Relaxed structures from a DFT study of the Si vacancy at the perfect 60° dislocation in Si (Fd-3m)

They can include metastable forms and reference structures, such as a clean host or a free molecule. Learned potentials proposed many of the starting structures, and made any amorphous part.

The defect in the dipole's cell (Si575), relaxed in r2SCAN:
575
Lattice="18.2425 -18.9558 -1.0481 21.6862 18.9558 0.6063 0 0 15.3992" pbc="T T T"
Si 17.629 -2.762 -0.059
Si 23.775 -0.443 -0.138
Si 25.901 0.385 -0.11
Si 19.803 -16.204 -0.006
Si 15.38 -15.431 0.009
Si 22.094 -15.401 0.012
Si 20.042 -6.73 0.048
Si 15.478 -3.599 0.004
Si 22.098 -3.576 -0.026
Si 24.303 -2.761 0.004
Si 15.612 -13.086 0.11
Si 22.268 -13.032 0.063
Si 17.824 -12.257 0.073
Si 24.545 -12.268 0.108
Si 17.88 -9.897 0.096
Si 24.594 -9.871 0.107
Si 20.092 -9.092 0.076
Si 13.497 -6.836 0.137
Si 26.845 -6.638 0.128
Si 15.639 -5.952 0.081
Si 22.253 -5.936 0.052
Si 11.296 -3.184 0.138
Si 13.531 -9.155 0.163
Si 26.85 -9.068 0.17
Si 29.096 -5.746 0.195
Si 29.099 -3.288 0.162
Si 11.331 -9.89 0.329
Si 31.522 -2.599 0.339
Si 10.892 -0.934 0.328
Si 32.14 -0.263 0.403
Si 9.126 -6.156 0.469
Si 38.776 -0.426 0.497
Si 34.432 0.416 0.48
Si 6.913 -6.807 0.585
Si 9.142 -3.868 0.578
Si 34.801 2.761 0.629
Si 4.99 -2.748 0.748
Si 30.702 3.838 0.879
Si 33.006 6.761 0.863
Si 5.43 -0.412 0.962
Si 7.706 0.31 1.035
Si 1.131 0.407 0.962
Si 30.789 6.122 0.983
Si 8.399 2.62 1.131
Si 28.602 9.838 1.11
Si 26.516 6.648 1.214
Si 26.439 9.009 1.243
Si 10.848 3.292 1.345
Si 10.845 5.746 1.299
Si 13.09 9.064 1.319
Si 24.311 13.052 1.336
Si 29.035 0.863 1.381
Si 17.688 5.912 1.439
Si 24.323 5.909 1.392
Si 13.1 6.636 1.365
Si 19.901 6.705 1.435
Si 19.846 9.069 1.4
Si 15.347 9.866 1.376
Si 22.059 9.868 1.372
Si 22.102 12.229 1.389
Si 15.389 12.264 1.368
Si 17.665 13.023 1.408
Si 24.46 15.407 1.409
Si 15.637 2.727 1.502
Si 28.598 3.106 1.509
Si 17.85 3.547 1.525
Si 24.477 3.565 1.522
Si 17.825 15.393 1.452
Si 20.112 16.185 1.466
Si 22.324 2.736 1.566
Si 13.977 -0.457 1.675
Si 16.117 0.388 1.67
Si 20.524 -0.419 1.75
Si 27.138 -0.333 1.84
Si 22.695 0.393 1.773
Si 16.455 -16.235 1.917
Si 18.711 -15.405 1.915
Si 18.754 -3.572 1.883
Si 14.378 -2.808 1.924
Si 20.938 -2.766 1.878
Si 18.914 -13.046 1.985
Si 14.569 -12.264 2.05
Si 21.156 -12.243 1.987
Si 21.212 -9.876 2
Si 16.791 -9.101 2.028
Si 23.451 -9.087 2.022
Si 16.735 -6.747 2.007
Si 23.413 -6.708 1.989
Si 18.92 -5.932 1.966
Si 25.648 -5.894 2.032
Si 12.366 -3.907 2.042
Si 25.533 -3.514 1.962
Si 27.774 -2.631 2.032
Si 14.607 -9.927 2.083
Si 27.975 -9.916 2.114
Si 30.23 -6.612 2.141
Si 12.436 -6.189 2.115
Si 32.517 -5.865 2.237
Si 10.235 -9.163 2.293
Si 32.633 -3.472 2.268
Si 34.979 -2.75 2.334
Si 31.197 0.683 2.325
Si 10.23 -6.864 2.357
Si 35.458 -0.413 2.403
Si 37.736 0.381 2.432
Si 5.869 -5.975 2.532
Si 8.126 -2.957 2.538
Si 5.939 -3.645 2.636
Si 33.934 3.615 2.64
Si 31.737 2.933 2.712
Si 10.846 -0.896 2.774
Si 34.05 5.943 2.753
Si 2.179 -0.403 2.886
Si 4.468 0.406 2.927
Si 8.565 -0.672 2.954
Si 4.94 2.744 2.985
Si 29.708 6.833 2.958
Si 29.696 9.133 3.021
Si 7.293 3.467 3.055
Si 7.418 5.859 3.09
Si 27.543 6.05 3.229
Si 9.709 6.602 3.199
Si 11.965 9.907 3.225
Si 25.34 9.869 3.17
Si 25.362 12.212 3.225
Si 12.161 2.627 3.327
Si 14.296 5.879 3.313
Si 23.214 6.717 3.315
Si 16.489 9.074 3.31
Si 23.151 9.068 3.288
Si 18.73 9.858 3.325
Si 18.776 12.228 3.33
Si 21.018 13.023 3.324
Si 14.415 3.496 3.396
Si 21.025 5.912 3.366
Si 16.533 6.692 3.352
Si 21.188 15.386 3.38
Si 23.432 16.212 3.36
Si 12.692 0.306 3.504
Si 19.005 2.749 3.48
Si 25.539 2.783 3.486
Si 21.189 3.554 3.47
Si 27.602 3.746 3.476
Si 17.219 -0.423 3.642
Si 19.38 0.4 3.646
Si 23.9 -0.4 3.723
Si 19.786 -16.202 3.836
Si 22.104 -3.559 3.825
Si 17.636 -2.766 3.799
Si 26.06 0.472 3.752
Si 15.456 -15.435 3.878
Si 22.079 -15.398 3.857
Si 22.262 -13.032 3.911
Si 17.836 -12.256 3.923
Si 17.886 -9.894 3.946
Si 20.098 -9.088 3.925
Si 20.047 -6.723 3.896
Si 15.642 -5.956 3.937
Si 22.26 -5.926 3.901
Si 15.489 -3.601 3.85
Si 11.223 -2.997 3.852
Si 24.318 -2.746 3.857
Si 15.626 -13.08 3.953
Si 24.539 -12.269 3.956
Si 24.589 -9.876 3.957
Si 13.545 -9.181 4.042
Si 26.847 -9.078 4.021
Si 13.514 -6.871 4.042
Si 26.837 -6.653 3.979
Si 29.09 -5.766 4.043
Si 29.078 -3.319 4.002
Si 11.34 -9.904 4.182
Si 31.508 -2.649 4.193
Si 32.089 -0.324 4.241
Si 9.139 -6.095 4.309
Si 38.782 -0.429 4.347
Si 34.413 0.403 4.33
Si 6.924 -6.752 4.433
Si 9.138 -3.797 4.405
Si 34.92 2.731 4.526
Si 5.013 -2.75 4.607
Si 30.794 3.785 4.718
Si 33.016 6.744 4.714
Si 5.525 -0.423 4.849
Si 1.115 0.41 4.803
Si 30.804 6.083 4.833
Si 7.872 0.289 4.97
Si 8.428 2.626 4.99
Si 28.6 9.898 4.966
Si 26.418 6.873 5.108
Si 26.394 9.175 5.116
Si 10.861 3.301 5.202
Si 10.851 5.751 5.153
Si 13.104 6.639 5.216
Si 13.093 9.065 5.17
Si 15.35 9.866 5.225
Si 22.064 9.869 5.224
Si 22.105 12.231 5.24
Si 15.393 12.261 5.219
Si 24.321 13.036 5.182
Si 17.691 5.912 5.294
Si 24.301 5.941 5.251
Si 19.908 6.704 5.292
Si 19.849 9.07 5.253
Si 17.668 13.02 5.257
Si 17.83 15.388 5.301
Si 24.476 15.399 5.263
Si 20.113 16.183 5.313
Si 15.637 2.732 5.361
Si 22.302 2.754 5.424
Si 28.733 2.985 5.359
Si 17.862 3.545 5.396
Si 24.443 3.588 5.393
Si 13.847 -0.497 5.501
Si 16.015 0.381 5.511
Si 20.546 -0.413 5.582
Si 22.706 0.41 5.59
Si 18.762 -3.569 5.738
Si 20.944 -2.76 5.73
Si 27.238 -0.324 5.724
Si 16.488 -16.237 5.797
Si 18.733 -15.408 5.784
Si 18.919 -13.047 5.841
Si 21.16 -12.243 5.841
Si 23.414 -6.706 5.841
Si 18.931 -5.928 5.818
Si 12.296 -3.732 5.806
Si 25.539 -3.509 5.812
Si 14.383 -2.806 5.763
Si 14.598 -12.273 5.905
Si 14.633 -9.947 5.942
Si 21.213 -9.874 5.853
Si 16.803 -9.094 5.879
Si 23.452 -9.086 5.874
Si 16.748 -6.739 5.858
Si 12.391 -6.057 5.931
Si 25.649 -5.892 5.884
Si 27.786 -2.641 5.88
Si 27.974 -9.917 5.966
Si 30.23 -6.615 5.993
Si 10.246 -9.137 6.128
Si 32.52 -5.875 6.091
Si 32.64 -3.487 6.124
Si 10.226 -6.836 6.195
Si 34.985 -2.76 6.185
Si 35.465 -0.424 6.25
Si 31.368 0.653 6.228
Si 37.746 0.38 6.282
Si 5.88 -5.945 6.39
Si 8.187 -2.947 6.413
Si 29.089 0.883 6.417
Si 5.981 -3.619 6.501
Si 34.015 3.628 6.499
Si 31.836 2.938 6.561
Si 34.08 5.953 6.604
Si 2.151 -0.405 6.719
Si 4.423 0.412 6.739
Si 4.931 2.745 6.826
Si 29.718 6.861 6.781
Si 8.766 -0.722 6.911
Si 7.287 3.478 6.896
Si 7.414 5.865 6.936
Si 29.707 9.16 6.853
Si 27.514 6.192 7.022
Si 9.707 6.605 7.048
Si 27.583 3.917 7.135
Si 11.965 9.906 7.076
Si 25.33 9.919 7.077
Si 25.364 12.252 7.105
Si 12.159 2.599 7.184
Si 14.405 3.489 7.248
Si 14.293 5.875 7.165
Si 21.034 5.916 7.23
Si 16.53 6.693 7.204
Si 23.218 6.726 7.188
Si 16.487 9.075 7.162
Si 23.153 9.081 7.151
Si 18.728 9.859 7.177
Si 18.774 12.229 7.183
Si 21.016 13.023 7.175
Si 21.178 15.385 7.23
Si 23.42 16.205 7.203
Si 25.587 2.802 7.311
Si 12.754 0.284 7.428
Si 19.047 2.758 7.355
Si 21.248 3.561 7.367
Si 17.229 -0.41 7.46
Si 19.408 0.407 7.48
Si 17.634 -2.753 7.645
Si 23.831 -0.395 7.55
Si 25.97 0.449 7.558
Si 19.801 -16.208 7.703
Si 22.092 -15.406 7.717
Si 15.484 -3.59 7.706
Si 22.111 -3.554 7.676
Si 24.319 -2.733 7.702
Si 15.462 -15.436 7.754
Si 15.635 -13.084 7.817
Si 22.267 -13.036 7.765
Si 17.84 -12.252 7.777
Si 24.543 -12.272 7.81
Si 17.889 -9.891 7.799
Si 24.592 -9.875 7.809
Si 20.1 -9.084 7.778
Si 13.506 -6.825 7.835
Si 20.05 -6.719 7.75
Si 26.843 -6.646 7.829
Si 15.647 -5.943 7.782
Si 22.262 -5.921 7.753
Si 11.3 -3.172 7.837
Si 13.547 -9.143 7.86
Si 26.849 -9.073 7.872
Si 29.096 -5.756 7.894
Si 29.097 -3.303 7.854
Si 11.349 -9.87 8.021
Si 31.535 -2.635 8.045
Si 10.891 -0.924 8.028
Si 32.22 -0.328 8.145
Si 9.132 -6.135 8.169
Si 38.773 -0.426 8.218
Si 34.49 0.395 8.209
Si 6.914 -6.763 8.283
Si 9.146 -3.851 8.279
Si 4.988 -2.749 8.449
Si 34.926 2.732 8.407
Si 30.827 3.853 8.492
Si 33.033 6.781 8.547
Si 5.425 -0.412 8.661
Si 7.702 0.308 8.734
Si 1.129 0.402 8.671
Si 30.822 6.142 8.661
Si 8.393 2.619 8.829
Si 28.6 9.895 8.808
Si 29.04 0.953 8.853
Si 28.683 3.215 9.014
Si 10.843 3.292 9.043
Si 10.843 5.746 8.999
Si 26.46 6.838 9
Si 13.09 9.064 9.022
Si 26.411 9.149 8.993
Si 17.69 5.916 9.144
Si 24.334 5.937 9.113
Si 13.099 6.637 9.066
Si 19.904 6.709 9.145
Si 19.845 9.073 9.105
Si 15.348 9.866 9.08
Si 22.058 9.874 9.081
Si 22.1 12.233 9.093
Si 15.391 12.262 9.077
Si 17.666 13.022 9.113
Si 24.31 13.053 9.051
Si 24.458 15.407 9.115
Si 15.638 2.731 9.207
Si 17.85 3.551 9.237
Si 17.826 15.392 9.163
Si 20.113 16.185 9.172
Si 22.446 2.774 9.319
Si 24.643 3.602 9.31
Si 13.977 -0.451 9.377
Si 16.117 0.393 9.373
Si 20.564 -0.394 9.45
Si 27.207 -0.276 9.502
Si 22.748 0.422 9.474
Si 18.731 -15.404 9.642
Si 18.768 -3.557 9.585
Si 14.381 -2.799 9.624
Si 20.955 -2.745 9.581
Si 16.484 -16.238 9.669
Si 18.921 -13.042 9.694
Si 14.579 -12.258 9.746
Si 21.162 -12.238 9.691
Si 21.219 -9.868 9.703
Si 16.796 -9.093 9.729
Si 23.457 -9.076 9.724
Si 16.742 -6.739 9.708
Si 23.424 -6.693 9.689
Si 18.928 -5.919 9.668
Si 25.659 -5.873 9.731
Si 12.37 -3.895 9.741
Si 25.556 -3.484 9.657
Si 27.797 -2.594 9.718
Si 14.611 -9.922 9.783
Si 27.975 -9.917 9.816
Si 30.227 -6.609 9.847
Si 12.446 -6.175 9.813
Si 32.516 -5.867 9.95
Si 31.157 0.73 9.945
Si 10.255 -9.131 9.981
Si 32.628 -3.476 9.989
Si 34.974 -2.754 10.047
Si 10.243 -6.838 10.055
Si 5.867 -5.966 10.243
Si 8.125 -2.954 10.241
Si 35.445 -0.417 10.158
Si 37.731 0.381 10.162
Si 5.937 -3.639 10.341
Si 33.927 3.625 10.344
Si 31.715 2.965 10.392
Si 34.061 5.949 10.439
Si 10.843 -0.896 10.474
Si 2.182 -0.404 10.595
Si 4.47 0.403 10.632
Si 29.744 6.922 10.617
Si 8.563 -0.671 10.655
Si 4.943 2.741 10.689
Si 29.716 9.202 10.701
Si 7.293 3.464 10.757
Si 7.418 5.856 10.792
Si 27.606 6.096 10.883
Si 9.709 6.601 10.9
Si 11.963 9.909 10.928
Si 25.332 9.899 10.938
Si 12.153 2.626 11.025
Si 14.292 5.878 11.013
Si 23.219 6.719 11.035
Si 16.487 9.074 11.014
Si 23.151 9.072 10.998
Si 18.727 9.859 11.029
Si 18.776 12.228 11.035
Si 25.356 12.234 10.962
Si 21.017 13.025 11.03
Si 14.404 3.495 11.093
Si 21.031 5.914 11.076
Si 16.529 6.693 11.054
Si 21.188 15.386 11.086
Si 23.433 16.211 11.069
Si 12.688 0.306 11.204
Si 19.026 2.751 11.179
Si 21.22 3.557 11.177
Si 28.09 3.84 11.168
Si 17.227 -0.422 11.338
Si 19.392 0.402 11.339
Si 25.909 2.875 11.28
Si 23.976 -0.343 11.416
Si 15.488 -3.603 11.549
Si 22.135 -3.528 11.525
Si 17.636 -2.766 11.499
Si 26.161 0.531 11.453
Si 19.805 -16.2 11.553
Si 15.411 -15.43 11.598
Si 22.092 -15.395 11.565
Si 22.268 -13.029 11.614
Si 17.831 -12.252 11.625
Si 17.888 -9.888 11.647
Si 20.103 -9.077 11.625
Si 20.06 -6.708 11.596
Si 15.637 -5.961 11.637
Si 22.275 -5.902 11.6
Si 11.22 -2.998 11.552
Si 24.355 -2.699 11.554
Si 15.616 -13.077 11.658
Si 24.543 -12.264 11.657
Si 24.593 -9.87 11.657
Si 13.528 -9.195 11.739
Si 26.849 -9.069 11.721
Si 13.507 -6.88 11.74
Si 26.841 -6.641 11.678
Si 29.086 -5.747 11.745
Si 29.079 -3.29 11.704
Si 11.317 -9.922 11.871
Si 31.482 -2.61 11.892
Si 31.931 -0.246 11.946
Si 9.139 -6.099 12.011
Si 34.314 0.426 12.045
Si 6.925 -6.758 12.137
Si 9.136 -3.8 12.107
Si 38.788 -0.431 12.062
Si 30.372 3.78 12.18
Si 5.015 -2.752 12.315
Si 34.847 2.752 12.254
Si 32.995 6.72 12.39
Si 1.12 0.413 12.512
Si 30.778 6.054 12.471
Si 5.53 -0.425 12.554
Si 7.876 0.287 12.673
Si 8.43 2.624 12.691
Si 28.608 9.891 12.667
Si 26.494 6.773 12.83
Si 26.429 9.103 12.836
Si 10.858 3.299 12.902
Si 10.85 5.749 12.853
Si 13.102 6.638 12.917
Si 13.09 9.064 12.871
Si 15.346 9.865 12.929
Si 22.059 9.869 12.929
Si 22.104 12.231 12.944
Si 15.391 12.259 12.926
Si 24.317 13.047 12.907
Si 17.685 5.907 12.992
Si 24.336 5.928 12.952
Si 19.9 6.703 12.992
Si 19.845 9.069 12.955
Si 17.666 13.018 12.962
Si 17.827 15.384 13.008
Si 24.476 15.405 12.977
Si 20.112 16.182 13.019
Si 15.625 2.725 13.05
Si 22.374 2.754 13.101
Si 17.846 3.54 13.078
Si 24.546 3.578 13.079
Si 13.844 -0.505 13.197
Si 16.012 0.375 13.204
Si 20.56 -0.411 13.271
Si 22.727 0.407 13.278
Si 18.765 -3.57 13.435
Si 20.949 -2.759 13.426
Si 16.471 -16.231 13.494
Si 18.725 -15.403 13.483
Si 18.917 -13.041 13.541
Si 21.161 -12.236 13.54
Si 23.431 -6.682 13.539
Si 18.93 -5.929 13.516
Si 12.288 -3.746 13.505
Si 25.576 -3.451 13.515
Si 14.375 -2.816 13.461
Si 27.269 -0.204 13.473
Si 14.57 -12.277 13.602
Si 14.618 -9.951 13.641
Si 21.22 -9.864 13.551
Si 16.793 -9.098 13.578
Si 23.462 -9.069 13.572
Si 16.745 -6.742 13.556
Si 12.38 -6.074 13.63
Si 25.67 -5.851 13.582
Si 27.833 -2.547 13.596
Si 27.976 -9.913 13.664
Si 30.227 -6.606 13.692
Si 10.227 -9.173 13.827
Si 32.514 -5.858 13.788
Si 32.625 -3.462 13.818
Si 10.215 -6.865 13.893
Si 34.974 -2.749 13.881
Si 35.425 -0.408 13.935
Si 31.156 0.777 13.936
Si 37.722 0.385 13.976
Si 5.885 -5.96 14.098
Si 8.187 -2.953 14.115
Si 33.768 3.665 14.139
Si 5.983 -3.63 14.206
Si 31.48 3.062 14.156
Si 34.04 5.964 14.3
Si 2.161 -0.4 14.421
Si 4.431 0.415 14.44
Si 28.904 1.206 14.394
Si 4.943 2.748 14.529
Si 29.721 6.791 14.454
Si 29.691 9.101 14.547
Si 8.767 -0.728 14.614
Si 7.295 3.48 14.597
Si 27.625 5.822 14.637
Si 7.418 5.867 14.636
Si 9.709 6.607 14.748
Si 27.756 3.421 14.803
Si 23.158 9.071 14.843
Si 11.964 9.912 14.775
Si 25.349 9.878 14.773
Si 25.375 12.222 14.807
Si 12.158 2.593 14.883
Si 14.402 3.484 14.944
Si 14.289 5.87 14.863
Si 21.033 5.91 14.92
Si 16.525 6.687 14.902
Si 23.221 6.717 14.873
Si 16.484 9.069 14.861
Si 18.724 9.856 14.877
Si 18.772 12.224 14.883
Si 21.013 13.021 14.876
Si 21.181 15.382 14.931
Si 23.419 16.215 14.907
Si 19.026 2.748 15.02
Si 25.579 2.728 15.027
Si 21.22 3.551 15.01
Si 12.754 0.277 15.126
Si 17.224 -0.418 15.152
Si 19.402 0.399 15.167
